Relaxed structures from a DFT study of a regular Si-Si bond near the interface of Si4O5N2 on Si(001)

They can include metastable forms and reference structures, such as a clean host or a free molecule. Learned potentials proposed many of the starting structures, and made any amorphous part.

A reaction's end (H9N23O54Si154), relaxed in r2SCAN:
240
Lattice="11.5491 0 0 0 11.5491 0 -0.5436 -0.5228 28.8671" pbc="T T T"
O 10.912 7.295 0.162
O 3.305 11.324 0.32
O 0.397 11.351 0.296
Si 10.303 11.418 0.497
Si 9.298 3.844 0.566
O 5.152 6.024 0.587
Si 4.574 7.536 0.648
Si 4.948 11.254 0.621
Si 2.197 3.558 0.651
Si 5.197 3.283 0.822
Si 9.467 7.449 1.002
Si 2.274 7.587 1.01
Si 1.847 11.351 1.116
Si 9.562 1.789 1.807
O 5.558 8.072 1.832
Si 5.472 5.236 2.033
Si 1.793 5.525 2.018
Si 9.553 9.58 1.958
Si 5.487 1.457 2.131
Si 1.839 1.827 2.229
Si 9.378 5.516 2.225
Si 5.536 9.663 2.282
Si 1.819 9.422 2.373
Si 7.585 1.72 3.26
Si 11.354 1.858 3.408
Si 7.39 5.603 3.414
Si 11.404 5.558 3.424
Si 7.617 9.652 3.387
Si 3.65 5.559 3.501
Si 11.34 9.454 3.51
Si 3.698 1.723 3.627
Si 3.69 9.565 3.734
Si 7.497 3.648 4.732
Si 7.499 7.608 4.702
Si 7.584 -0.067 4.816
Si 11.356 7.497 4.809
Si 11.364 11.446 4.78
Si 3.7 3.685 4.911
Si 11.379 3.701 4.856
Si 3.699 7.512 4.87
Si 3.643 11.446 5.047
Si 9.408 7.531 6.134
Si 9.478 -0.108 6.19
Si 1.747 3.681 6.233
Si 5.644 3.67 6.213
Si 9.415 3.699 6.161
Si 1.736 7.532 6.183
Si 5.641 7.554 6.181
Si 1.669 11.434 6.25
Si 5.659 11.425 6.218
Si 5.65 5.625 7.55
Si 9.419 5.628 7.539
Si 1.71 9.473 7.532
Si 5.618 9.48 7.548
Si 9.445 9.477 7.508
Si 1.726 1.779 7.61
Si 5.627 1.765 7.592
Si 9.456 1.791 7.569
Si 1.746 5.627 7.575
Si 3.681 1.752 8.919
Si 7.538 1.758 8.943
Si 3.699 5.632 8.913
Si 7.534 5.629 8.948
Si 11.356 5.631 8.923
Si 3.65 9.495 8.868
Si 7.538 9.489 8.908
Si 11.359 9.484 8.901
Si 11.367 1.779 8.956
Si -0.171 -0.162 10.31
Si 3.662 -0.169 10.282
Si 7.526 -0.162 10.32
Si -0.172 3.695 10.292
Si 3.687 3.677 10.259
Si 7.524 3.681 10.276
Si -0.171 7.586 10.27
Si 3.662 7.596 10.252
Si 7.532 7.582 10.278
Si 9.441 3.645 11.617
Si 1.774 3.659 11.634
Si 5.599 3.684 11.63
Si 9.465 7.608 11.625
Si 5.584 7.659 11.609
Si 1.767 -0.172 11.687
Si 5.566 -0.162 11.663
Si 9.46 -0.157 11.68
Si 1.75 7.56 11.653
Si 9.486 5.617 12.838
Si 5.536 5.694 12.85
Si 5.563 1.757 13.019
Si 1.758 5.588 12.962
Si 1.75 1.756 13.058
Si 9.447 1.758 13.053
Si 1.806 9.462 13.082
Si 5.615 9.521 13.112
Si 9.454 9.493 13.075
Si 7.52 5.774 14.036
Si -0.211 5.445 14.248
Si 3.693 5.672 14.314
Si -0.18 1.71 14.438
Si 7.484 1.721 14.379
Si 3.675 1.814 14.443
Si -0.149 9.414 14.404
Si 3.714 9.453 14.532
Si 7.56 9.624 14.512
Si 7.34 3.857 15.281
Si -0.103 7.361 15.542
Si 7.541 7.547 15.584
Si -0.181 -0.236 15.807
Si 3.733 -0.104 15.819
Si -0.254 3.618 15.827
Si 3.612 3.809 15.759
Si 3.736 7.468 15.884
Si 7.624 -0.017 16.059
Si 9.079 3.856 16.743
Si 5.633 4.447 16.787
Si 9.497 7.082 16.769
Si 5.792 6.799 16.939
Si 1.746 0.164 17.033
H 1.73 1.661 17.043
Si 1.701 6.863 16.961
Si 1.699 4.371 17.079
Si 5.579 -0.043 17.311
N 9.29 5.426 17.41
Si 9.687 -0.038 17.476
O 8.311 2.754 17.775
O 1.364 7.847 18.242
O 5.359 10.114 18.219
O 6.054 3.953 18.342
N 5.651 1.346 18.431
N 9.77 7.631 18.413
O 10.242 1.116 18.54
O 1.885 3.625 18.532
O 6.312 6.986 18.496
O 9.492 10.233 18.46
Si 6.911 2.593 18.602
Si 9.701 6.004 18.944
Si 1.836 -0.061 19.373
Si 9.397 8.937 19.42
H 4.532 5.01 19.473
O 11.132 5.442 19.46
N 3.808 5.717 19.549
N 3.555 -0.097 19.623
O 3.407 8.683 19.589
Si 4.425 9.951 19.564
H 4.281 6.598 19.697
Si 1.797 8.372 19.7
Si 4.534 1.327 19.791
Si 7.16 7.075 19.878
Si 10.854 1.307 20.049
N 1.032 1.46 19.986
Si 1.893 3.017 20.031
N 7.808 8.678 20.013
O 7.406 2.322 20.11
N 8.488 5.923 20.124
N 1.178 9.988 20.067
H 3.322 5.519 20.416
N 3.471 2.531 20.566
O 1.335 7.112 20.706
O 7.554 -0.295 20.809
Si 0.434 5.701 20.821
O 10.374 9.012 20.768
O 5.414 9.706 20.82
O 10.576 -0.02 20.921
O 10.139 2.496 20.9
H 6.161 6.856 20.926
O 1.319 4.292 20.975
Si 7.02 9.749 21.072
Si 7.044 1.191 21.238
Si -0.112 10.19 21.191
N 5.363 1.173 21.344
Si 9.008 5.644 21.733
N 10.74 5.864 22.033
H 2.896 0.528 22.088
Si 3.873 1.619 22.074
O 8.614 4.156 22.225
Si 9.246 2.674 22.267
O 7.989 1.655 22.464
O 8.092 6.695 22.558
O 7.322 9.274 22.606
O 0.532 10.378 22.678
Si 7.228 7.82 23.32
O 5.638 7.435 23.364
O 3.943 2.056 23.645
O 10.174 2.455 23.563
Si 10.956 6.163 23.72
H 1.199 4.677 23.763
O 10.803 7.749 24.071
Si 1.006 10.899 24.166
H 7.075 4.38 24.337
N 0.859 5.461 24.306
O 3.226 8.099 24.332
O 2.516 -0.062 24.368
O 9.641 5.538 24.459
O 0.057 0.567 24.631
Si 4.705 7.519 24.686
Si 3.581 1.047 24.914
Si 10.486 1.679 24.943
N 7.832 7.753 24.922
N 0.876 9.493 25.129
N 7.106 4.956 25.167
Si 8.38 6.09 25.32
Si 10.904 8.761 25.343
O 4.916 0.279 25.416
O 4.598 6.033 25.369
O 9.787 9.923 25.426
Si 2.195 8.509 25.54
O 9.207 0.931 25.6
N 5.376 8.626 25.819
O 11.001 2.799 25.976
Si 1.346 5.553 25.962
Si 7.057 8.838 26.036
N 7.272 10.559 26.02
O 3.028 1.957 26.133
Si 5.729 5.15 26.164
O 1.805 7.083 26.206
Si 8.899 11.023 26.239
O 2.475 4.475 26.392
Si 5.932 -0.074 26.651
O 10.877 7.921 26.72
O 2.957 9.385 26.653
N 5.095 3.678 26.79
N 8.867 6.16 26.944
Si 3.401 3.292 27.013
N 0.004 5.263 27.009
Si 4.452 9.107 27.171
O 6.491 1.305 27.297
Si -0.395 3.624 27.35
O 6.29 6.041 27.413
Si 10.456 6.517 27.425
O 7.452 8.387 27.553
O 9.227 11.015 27.831
Si 6.079 2.759 27.925
Si 7.623 6.8 27.948
N 5.099 10.545 27.877
O 0.724 2.834 28.197
O 4.374 7.892 28.216
O 9.89 3.602 28.322
O 7.432 3.453 28.473
H 1.21 7.308 28.522
N 3.191 2.989 28.727

A reaction's end (H9N23O54Si154), relaxed in r2SCAN:
240
Lattice="11.5491 0 0 0 11.5491 0 -0.5436 -0.5228 28.8671" pbc="T T T"
O 10.91 7.298 0.157
O 0.4 11.344 0.29
O 3.309 11.319 0.319
Si 10.305 11.416 0.489
Si 2.197 3.555 0.637
Si 9.297 3.846 0.573
O 5.159 6.022 0.583
Si 4.577 7.531 0.646
Si 4.952 11.25 0.623
Si 5.203 3.285 0.816
Si 9.466 7.445 0.998
Si 2.277 7.582 1.006
Si 1.85 11.345 1.112
Si 9.565 1.785 1.803
O 5.561 8.068 1.831
Si 5.476 5.233 2.03
Si 1.792 5.518 2.007
Si 9.554 9.577 1.952
Si 5.492 1.457 2.124
Si 1.841 1.823 2.218
Si 9.373 5.516 2.228
Si 5.539 9.658 2.281
Si 1.823 9.417 2.37
Si 7.589 1.713 3.255
Si 11.359 1.851 3.401
Si 7.388 5.6 3.416
Si 11.406 5.551 3.414
Si 7.621 9.646 3.384
Si 3.649 5.549 3.492
Si 11.343 9.447 3.503
Si 3.701 1.716 3.618
Si 3.694 9.557 3.732
Si 7.503 3.641 4.726
Si 7.502 7.602 4.699
Si 7.589 -0.073 4.811
Si 11.387 3.696 4.846
Si 11.362 7.487 4.799
Si 11.37 11.439 4.773
Si 3.707 3.676 4.904
Si 3.702 7.499 4.86
Si 3.65 11.44 5.043
Si 9.425 3.693 6.148
Si 9.415 7.518 6.124
Si 1.754 3.672 6.225
Si 5.652 3.658 6.207
Si 1.741 7.519 6.174
Si 5.643 7.538 6.172
Si 1.675 11.424 6.244
Si 5.667 11.414 6.217
Si 9.485 11.433 6.184
Si 5.659 5.611 7.545
Si 9.43 5.617 7.531
Si 1.717 9.459 7.521
Si 5.623 9.46 7.537
Si 9.455 9.462 7.494
Si 1.736 1.771 7.601
Si 5.642 1.756 7.59
Si 9.47 1.789 7.554
Si 1.754 5.615 7.569
Si 3.692 1.74 8.911
Si 7.562 1.757 8.935
Si 11.377 1.77 8.945
Si 3.708 5.617 8.908
Si 7.547 5.613 8.941
Si 11.365 5.618 8.918
Si 3.657 9.476 8.857
Si 7.547 9.457 8.888
Si 11.367 9.466 8.889
Si 3.674 7.58 10.246
Si -0.162 -0.176 10.288
Si 7.551 -0.185 10.274
Si -0.161 3.682 10.287
Si 3.7 3.662 10.256
Si 7.542 3.676 10.284
Si -0.161 7.572 10.266
Si 7.55 7.558 10.279
Si 3.675 11.362 10.264
Si 5.604 -0.155 11.61
Si 1.784 3.641 11.629
Si 9.463 3.627 11.626
Si 5.61 3.686 11.632
Si 1.761 7.542 11.647
Si 5.597 7.648 11.602
Si 9.484 7.571 11.635
Si 9.466 11.335 11.65
Si 1.774 -0.191 11.661
Si 9.528 5.59 12.876
Si 5.538 5.694 12.865
Si 1.748 1.727 13.039
Si 5.573 1.741 12.993
Si 9.415 1.695 13.003
Si 1.769 5.568 12.96
Si 1.824 9.451 13.063
Si 5.684 9.549 13.054
Si 9.501 9.454 13.086
Si 7.538 5.759 14.033
Si -0.16 5.381 14.303
Si 3.681 5.709 14.334
Si -0.224 1.563 14.357
Si 7.477 1.706 14.373
Si 3.683 1.813 14.41
Si -0.097 9.314 14.436
Si 3.785 9.539 14.431
Si 7.596 9.619 14.506
Si 7.291 3.845 15.272
Si 0.048 7.272 15.646
Si 7.628 7.538 15.571
Si 11.171 3.414 15.74
Si 3.602 3.794 15.725
Si 3.738 -0.084 15.812
Si 3.87 7.621 15.778
Si -0.176 11.23 15.812
Si 7.623 -0.023 16.065
Si 9.025 3.834 16.731
Si 5.597 4.464 16.792
Si 9.578 7.061 16.771
Si 5.853 6.818 16.892
Si 1.74 0.124 17.047
H 1.699 1.628 16.984
Si 1.577 3.888 16.961
H 1.135 5.324 17.059
Si 1.978 7.253 17.107
Si 5.568 -0.032 17.323
N 9.296 5.399 17.391
Si 9.685 -0.059 17.476
O 8.28 2.749 17.785
N 2.927 6.204 18.148
O 1.309 8.377 18.135
O 5.325 10.131 18.234
O 6.026 3.976 18.339
N 5.629 1.361 18.44
N 9.763 7.606 18.431
O 10.244 1.104 18.535
O 1.931 3.502 18.52
O 6.26 6.995 18.486
O 9.476 10.216 18.462
Si 6.877 2.616 18.611
H 3.667 6.682 18.65
H 2.521 5.503 18.75
Si 9.657 5.973 18.939
Si 1.814 -0.009 19.416
O 11.083 5.396 19.45
Si 9.381 8.923 19.427
N 3.536 -0.066 19.639
Si 4.403 9.979 19.59
Si 1.736 8.521 19.695
O 3.369 8.726 19.657
Si 4.523 1.347 19.808
Si 7.112 7.069 19.872
N 0.999 1.483 20.033
N 7.786 8.666 20.014
Si 10.819 1.33 20.057
O 7.38 2.344 20.118
Si 1.889 3.01 20.062
N 8.443 5.907 20.118
N 1.154 10.096 20.172
N 3.459 2.538 20.604
O 1.255 7.168 20.554
O 7.547 -0.285 20.798
Si 0.407 5.734 20.775
O 10.351 9.049 20.778
O 5.406 9.73 20.832
O 10.112 2.539 20.883
O 1.343 4.356 20.916
H 6.108 6.845 20.914
O 10.503 0.028 20.954
Si 7.013 9.758 21.069
Si 7.037 1.2 21.238
Si -0.175 10.251 21.242
N 5.358 1.178 21.355
Si 8.993 5.655 21.725
N 10.736 5.889 22.013
H 2.901 0.523 22.113
Si 3.873 1.618 22.096
O 8.613 4.173 22.248
Si 9.239 2.687 22.268
O 7.985 1.665 22.462
O 8.086 6.715 22.545
O 7.323 9.291 22.604
O 0.434 10.428 22.741
Si 7.227 7.837 23.316
O 5.638 7.452 23.361
O 10.182 2.44 23.549
O 3.944 2.059 23.665
H 1.246 4.734 23.731
Si 10.957 6.18 23.705
O 10.806 7.765 24.06
Si 0.983 10.923 24.21
H 7.072 4.397 24.318
N 0.856 5.476 24.299
O 3.223 8.108 24.335
O 2.503 -0.055 24.378
O 9.644 5.555 24.446
O 0.067 0.599 24.716
Si 4.703 7.526 24.683
Si 3.575 1.046 24.927
N 7.835 7.76 24.917
Si 10.465 1.696 24.955
N 0.874 9.501 25.147
N 7.108 4.962 25.155
Si 8.382 6.096 25.311
Si 10.9 8.769 25.339
O 4.907 0.27 25.423
O 4.598 6.036 25.358
O 9.786 9.934 25.416
Si 2.195 8.518 25.546
O 9.181 0.939 25.588
N 5.376 8.625 25.821
O 10.935 2.836 25.983
Si 1.348 5.561 25.957
Si 7.057 8.838 26.035
N 7.268 10.558 26.02
O 3.026 1.957 26.144
Si 5.731 5.153 26.153
O 1.807 7.089 26.209
Si 8.894 11.029 26.232
O 2.477 4.48 26.381
Si 5.929 -0.077 26.653
O 10.867 7.927 26.714
O 2.961 9.39 26.658
N 5.098 3.68 26.783
N 8.867 6.158 26.937
Si 3.403 3.299 27.009
N 0.009 5.275 27.007
Si 4.455 9.106 27.174
O 6.487 1.304 27.293
Si -0.399 3.641 27.357
O 6.291 6.041 27.404
Si 10.455 6.522 27.42
O 7.455 8.385 27.551
O 9.231 11.022 27.823
Si 6.085 2.762 27.916
Si 7.623 6.797 27.943
N 5.105 10.54 27.882
O 0.735 2.835 28.17
O 4.375 7.888 28.216
O 9.918 3.636 28.37
O 7.451 3.445 28.451
H 1.213 7.309 28.519
N 3.196 2.995 28.724

A reaction's end (H9N23O54Si154), relaxed in HSE06:
240
Lattice="11.5491 0 0 0 11.5491 0 -0.5436 -0.5228 28.8671" pbc="T T T"
O 10.913 7.282 0.157
O 3.3 11.319 0.337
O 0.391 11.352 0.32
Si 10.3 11.416 0.517
Si 9.299 3.831 0.568
O 5.151 6.031 0.607
Si 4.94 11.25 0.626
Si 2.196 3.564 0.659
Si 4.574 7.539 0.671
Si 5.181 3.291 0.825
Si 9.473 7.444 0.996
Si 2.275 7.583 1.035
Si 1.844 11.351 1.131
Si 9.566 1.787 1.824
O 5.555 8.076 1.853
Si 5.467 5.238 2.045
Si 1.799 5.522 2.039
Si 9.557 9.573 1.968
Si 5.481 1.461 2.131
Si 1.843 1.829 2.236
Si 9.381 5.512 2.223
Si 5.533 9.666 2.294
Si 1.817 9.423 2.389
Si 7.582 1.719 3.263
Si 11.358 1.859 3.417
Si 7.393 5.599 3.419
Si 11.402 5.555 3.432
Si 7.619 9.65 3.392
Si 3.651 5.561 3.517
Si 11.338 9.452 3.523
Si 3.701 1.724 3.635
Si 3.689 9.567 3.745
Si 7.498 3.645 4.736
Si 7.5 7.607 4.704
Si 7.585 -0.067 4.818
Si 11.356 7.494 4.816
Si 11.365 11.448 4.785
Si 3.703 3.684 4.92
Si 11.379 3.702 4.864
Si 3.7 7.514 4.879
Si 3.643 11.449 5.056
Si 9.407 7.53 6.138
Si 9.479 -0.106 6.193
Si 1.748 3.682 6.238
Si 5.648 3.67 6.219
Si 9.414 3.697 6.165
Si 1.736 7.532 6.188
Si 5.644 7.555 6.185
Si 5.661 11.425 6.221
Si 1.668 11.434 6.254
Si 9.42 5.627 7.54
Si 1.711 9.474 7.533
Si 5.621 9.481 7.55
Si 9.446 9.478 7.508
Si 1.726 1.78 7.612
Si 5.63 1.764 7.594
Si 9.456 1.791 7.572
Si 1.748 5.627 7.578
Si 5.651 5.626 7.551
Si 3.682 1.752 8.918
Si 7.54 1.757 8.944
Si 3.701 5.633 8.913
Si 7.535 5.63 8.948
Si 11.356 5.632 8.923
Si 3.652 9.496 8.866
Si 7.54 9.49 8.907
Si 11.36 9.486 8.9
Si 11.367 1.779 8.957
Si 3.663 7.598 10.249
Si -0.17 -0.162 10.308
Si 3.663 -0.169 10.28
Si 7.528 -0.162 10.32
Si -0.17 3.697 10.29
Si 3.689 3.677 10.255
Si 7.525 3.682 10.273
Si -0.17 7.588 10.267
Si 7.534 7.584 10.277
Si 9.442 3.646 11.611
Si 1.776 3.662 11.629
Si 5.601 3.683 11.623
Si 1.751 7.563 11.649
Si 9.466 7.611 11.621
Si 5.585 7.661 11.604
Si 1.768 -0.171 11.684
Si 5.568 -0.162 11.66
Si 9.462 -0.156 11.678
Si 9.489 5.619 12.829
Si 5.537 5.694 12.837
Si 5.565 1.758 13.012
Si 9.449 1.762 13.047
Si 1.761 5.591 12.954
Si 1.752 1.759 13.051
Si 1.806 9.462 13.077
Si 5.618 9.522 13.108
Si 9.455 9.495 13.072
Si 7.52 5.775 14.02
Si -0.208 5.449 14.238
Si 3.697 5.672 14.302
Si -0.178 1.717 14.428
Si 7.486 1.723 14.372
Si 3.676 1.815 14.433
Si -0.148 9.417 14.4
Si 3.715 9.452 14.525
Si 7.561 9.626 14.508
Si 7.342 3.862 15.268
Si -0.102 7.361 15.536
Si 7.543 7.542 15.567
Si 3.613 3.811 15.744
Si -0.18 -0.227 15.796
Si 3.73 -0.102 15.807
Si -0.255 3.625 15.814
Si 3.744 7.463 15.869
Si 7.621 -0.013 16.051
Si 9.076 3.861 16.733
Si 5.634 4.449 16.771
Si 9.495 7.075 16.759
Si 5.8 6.798 16.93
Si 1.708 6.862 16.944
Si 1.745 0.183 17.018
H 1.73 1.68 17.006
Si 1.701 4.37 17.064
Si 5.571 -0.035 17.303
N 9.294 5.425 17.408
Si 9.687 -0.032 17.465
O 8.301 2.751 17.751
O 1.389 7.843 18.229
O 5.351 10.125 18.208
O 6.05 3.948 18.32
N 5.641 1.351 18.417
N 9.757 7.635 18.397
O 9.494 10.232 18.435
O 10.237 1.113 18.537
O 1.884 3.631 18.518
O 6.327 6.991 18.482
Si 6.905 2.591 18.583
Si 9.699 6.014 18.939
Si 1.837 -0.051 19.357
Si 9.4 8.945 19.404
H 4.601 5.024 19.536
O 11.127 5.46 19.459
N 3.553 -0.089 19.608
O 3.414 8.691 19.585
Si 4.425 9.962 19.554
N 3.853 5.695 19.656
Si 1.807 8.374 19.686
Si 4.529 1.335 19.778
H 4.285 6.597 19.79
Si 7.17 7.093 19.867
Si 10.857 1.304 20.043
N 1.032 1.467 19.968
Si 1.89 3.026 20.017
N 7.814 8.694 20.004
N 1.187 9.992 20.046
O 7.403 2.316 20.088
N 8.491 5.941 20.123
H 3.41 5.464 20.535
N 3.463 2.53 20.557
O 1.336 7.122 20.694
O 10.386 9.018 20.74
O 7.552 -0.289 20.825
Si 0.436 5.714 20.814
O 5.417 9.719 20.805
O 10.593 -0.025 20.91
O 10.14 2.477 20.908
H 6.169 6.883 20.916
O 1.311 4.298 20.96
Si 7.019 9.754 21.068
Si 7.037 1.2 21.226
Si -0.097 10.187 21.174
N 5.358 1.184 21.325
Si 9.013 5.655 21.73
N 10.744 5.882 22.03
H 2.898 0.519 22.076
Si 3.868 1.616 22.06
O 8.634 4.161 22.21
Si 9.243 2.672 22.267
O 7.969 1.677 22.453
O 8.082 6.692 22.557
O 7.309 9.265 22.596
O 0.544 10.366 22.663
Si 7.216 7.816 23.314
O 5.628 7.434 23.366
O 3.946 2.045 23.632
O 10.148 2.441 23.575
H 1.201 4.692 23.749
Si 10.951 6.17 23.719
O 10.797 7.749 24.085
Si 1.004 10.89 24.153
H 7.076 4.375 24.346
N 0.847 5.458 24.305
O 3.226 8.088 24.34
O 2.505 -0.052 24.359
O 9.632 5.546 24.446
O 0.04 0.547 24.61
Si 4.706 7.514 24.694
Si 3.581 1.045 24.905
Si 10.48 1.661 24.946
N 7.817 7.753 24.917
N 0.879 9.487 25.122
N 7.108 4.956 25.171
Si 8.376 6.096 25.312
O 4.905 0.266 25.416
O 4.608 6.031 25.376
Si 10.908 8.757 25.356
Si 2.192 8.496 25.542
O 9.784 9.907 25.462
O 9.211 0.913 25.618
N 5.369 8.622 25.829
O 11.009 2.77 25.982
Si 1.338 5.543 25.958
Si 7.05 8.835 26.038
N 7.265 10.556 26.035
O 3.042 1.963 26.122
Si 5.737 5.149 26.171
O 1.799 7.07 26.203
Si 8.895 11.013 26.264
O 2.47 4.469 26.385
Si 5.916 -0.082 26.654
O 10.896 7.912 26.727
O 2.95 9.363 26.661
N 5.096 3.682 26.799
N 8.872 6.17 26.933
Si 3.402 3.295 27.009
N -0.004 5.248 27.002
Si 4.445 9.099 27.182
O 6.461 1.3 27.3
Si -0.403 3.61 27.349
O 6.302 6.033 27.421
Si 10.46 6.51 27.422
O 7.449 8.382 27.55
Si 6.066 2.753 27.932
Si 7.632 6.8 27.941
N 5.085 10.54 27.883
O 9.217 11.011 27.855
O 0.707 2.842 28.221
O 4.37 7.897 28.241
O 9.87 3.585 28.304
O 7.421 3.423 28.499
H 1.215 7.287 28.543
N 3.182 2.997 28.723

A reaction's end (H9N23O54Si154), relaxed in HSE06:
240
Lattice="11.5491 0 0 0 11.5491 0 -0.5436 -0.5228 28.8671" pbc="T T T"
O 10.912 7.285 0.153
O 0.394 11.346 0.317
O 3.305 11.314 0.337
Si 10.303 11.414 0.512
Si 2.198 3.562 0.648
Si 9.299 3.833 0.576
O 5.16 6.029 0.604
Si 4.945 11.247 0.63
Si 4.578 7.535 0.67
Si 5.188 3.292 0.821
Si 9.472 7.441 0.993
Si 2.279 7.579 1.032
Si 1.847 11.346 1.128
Si 9.569 1.783 1.821
O 5.559 8.071 1.853
Si 5.473 5.235 2.043
Si 1.8 5.516 2.03
Si 9.559 9.57 1.963
Si 5.487 1.46 2.126
Si 1.847 1.826 2.228
Si 9.378 5.512 2.226
Si 5.538 9.661 2.295
Si 1.823 9.418 2.387
Si 7.587 1.713 3.259
Si 11.364 1.853 3.412
Si 11.407 5.549 3.423
Si 7.394 5.596 3.42
Si 7.624 9.644 3.39
Si 3.652 5.552 3.509
Si 11.343 9.445 3.517
Si 3.705 1.718 3.628
Si 3.695 9.56 3.745
Si 7.505 3.639 4.731
Si 7.506 7.6 4.702
Si 7.592 -0.073 4.815
Si 11.363 7.485 4.808
Si 11.373 11.441 4.78
Si 3.712 3.677 4.914
Si 11.39 3.697 4.855
Si 3.704 7.502 4.871
Si 3.653 11.443 5.053
Si 9.416 7.518 6.128
Si 1.758 3.674 6.231
Si 5.657 3.658 6.214
Si 9.426 3.693 6.152
Si 1.743 7.519 6.181
Si 5.648 7.538 6.177
Si 1.677 11.425 6.249
Si 5.672 11.415 6.221
Si 9.487 11.435 6.188
Si 5.662 5.612 7.548
Si 9.432 5.617 7.534
Si 1.72 9.46 7.524
Si 5.628 9.461 7.539
Si 9.457 9.463 7.495
Si 1.739 1.772 7.605
Si 5.647 1.756 7.594
Si 9.473 1.791 7.557
Si 1.758 5.616 7.573
Si 3.696 1.741 8.911
Si 7.566 1.758 8.937
Si 11.379 1.771 8.946
Si 3.712 5.618 8.909
Si 7.55 5.615 8.943
Si 11.367 5.62 8.918
Si 3.661 9.477 8.855
Si 7.551 9.458 8.889
Si 11.369 9.469 8.889
Si 3.676 7.582 10.244
Si -0.159 -0.174 10.287
Si 3.678 -0.187 10.262
Si 7.555 -0.184 10.272
Si -0.157 3.684 10.285
Si 3.703 3.663 10.253
Si 7.545 3.678 10.283
Si -0.159 7.575 10.263
Si 7.554 7.56 10.279
Si 5.608 -0.151 11.605
Si 1.788 3.643 11.624
Si 9.467 3.628 11.622
Si 5.613 3.687 11.628
Si 1.763 7.545 11.643
Si 9.488 7.574 11.633
Si 5.6 7.652 11.597
Si 9.469 11.335 11.646
Si 1.777 -0.19 11.658
Si 9.536 5.591 12.87
Si 5.539 5.697 12.856
Si 1.749 1.73 13.032
Si 5.573 1.744 12.989
Si 9.415 1.696 12.996
Si 1.773 5.572 12.952
Si 5.692 9.553 13.046
Si 1.828 9.453 13.059
Si 9.505 9.455 13.083
Si 7.541 5.761 14.016
Si -0.224 1.561 14.346
Si -0.153 5.376 14.298
Si 3.685 5.717 14.325
Si 7.479 1.707 14.365
Si 3.682 1.822 14.404
Si -0.094 9.313 14.431
Si 3.793 9.548 14.417
Si 7.6 9.622 14.501
Si 7.292 3.85 15.257
Si 0.054 7.268 15.64
Si 7.637 7.533 15.553
Si 11.17 3.409 15.728
Si 3.594 3.806 15.714
Si 3.737 -0.077 15.799
Si 3.887 7.631 15.761
Si -0.176 11.233 15.802
Si 7.621 -0.018 16.057
Si 9.022 3.836 16.72
Si 5.596 4.466 16.773
Si 9.579 7.051 16.762
Si 5.865 6.818 16.88
Si 1.74 0.135 17.033
H 1.701 1.636 16.953
Si 1.568 3.897 16.953
H 1.093 5.313 17.063
Si 1.99 7.287 17.078
Si 5.561 -0.024 17.314
N 9.299 5.395 17.389
Si 9.684 -0.057 17.467
O 8.27 2.744 17.76
N 2.91 6.203 18.098
O 1.327 8.398 18.117
O 5.318 10.141 18.222
O 6.021 3.97 18.316
N 5.619 1.366 18.426
N 9.749 7.607 18.415
O 9.472 10.212 18.439
O 10.238 1.095 18.536
O 1.929 3.497 18.506
O 6.278 6.998 18.47
Si 6.87 2.614 18.592
H 3.668 6.658 18.592
H 2.489 5.516 18.701
Si 9.651 5.979 18.934
Si 1.814 -0.004 19.402
Si 9.382 8.927 19.412
O 11.072 5.408 19.454
N 3.535 -0.061 19.625
O 3.376 8.729 19.647
Si 4.402 9.988 19.578
Si 1.746 8.526 19.679
Si 4.518 1.353 19.796
Si 7.118 7.081 19.862
N 0.996 1.484 20.018
Si 1.883 3.013 20.049
N 7.791 8.677 20.009
Si 10.819 1.321 20.053
O 7.377 2.338 20.095
N 8.443 5.922 20.117
N 1.164 10.098 20.157
O 1.261 7.171 20.531
N 3.45 2.536 20.595
O 7.543 -0.281 20.812
Si 0.406 5.744 20.767
O 10.364 9.05 20.75
O 5.408 9.739 20.816
O 10.112 2.518 20.892
O 1.337 4.361 20.899
H 6.106 6.863 20.899
O 10.517 0.019 20.951
Si 7.011 9.762 21.066
Si 7.029 1.208 21.224
Si -0.161 10.243 21.228
N 5.352 1.189 21.336
Si 8.998 5.666 21.723
N 10.74 5.909 22.01
H 2.904 0.513 22.101
Si 3.868 1.615 22.083
O 8.633 4.178 22.233
Si 9.234 2.685 22.269
O 7.965 1.685 22.45
O 8.075 6.712 22.543
O 7.309 9.283 22.597
O 0.449 10.407 22.728
Si 7.214 7.832 23.312
O 5.627 7.451 23.365
O 10.153 2.429 23.563
O 3.947 2.047 23.652
H 1.254 4.758 23.716
Si 10.953 6.188 23.706
O 10.8 7.767 24.074
Si 0.983 10.912 24.197
H 7.074 4.392 24.328
N 0.845 5.474 24.299
O 3.223 8.096 24.345
O 2.494 -0.046 24.37
O 9.635 5.564 24.434
O 0.05 0.578 24.688
Si 4.704 7.521 24.692
Si 3.575 1.044 24.919
N 7.82 7.761 24.913
Si 10.461 1.678 24.958
N 0.878 9.495 25.144
N 7.11 4.963 25.16
Si 8.378 6.103 25.305
O 4.897 0.258 25.424
O 4.609 6.034 25.367
Si 10.905 8.765 25.353
O 9.783 9.919 25.454
O 9.188 0.922 25.612
Si 2.193 8.505 25.552
N 5.37 8.621 25.832
O 10.956 2.805 25.988
Si 1.34 5.551 25.954
Si 7.05 8.836 26.039
N 7.263 10.556 26.036
O 3.039 1.963 26.135
Si 5.739 5.152 26.161
O 1.803 7.076 26.21
Si 8.89 11.019 26.26
O 2.472 4.474 26.376
Si 5.915 -0.084 26.657
O 10.887 7.916 26.721
O 2.956 9.369 26.669
N 5.099 3.685 26.792
N 8.872 6.168 26.927
Si 3.403 3.302 27.008
N 0.001 5.259 27
Si 4.449 9.098 27.186
O 6.459 1.3 27.297
Si -0.405 3.626 27.357
O 6.302 6.033 27.413
Si 10.459 6.514 27.418
O 7.453 8.38 27.549
O 9.221 11.017 27.85
Si 6.072 2.756 27.926
Si 7.633 6.797 27.937
N 5.093 10.536 27.889
O 0.719 2.843 28.199
O 4.374 7.894 28.242
O 9.894 3.615 28.345
O 7.436 3.417 28.482
H 1.219 7.287 28.542
N 3.188 3.003 28.722
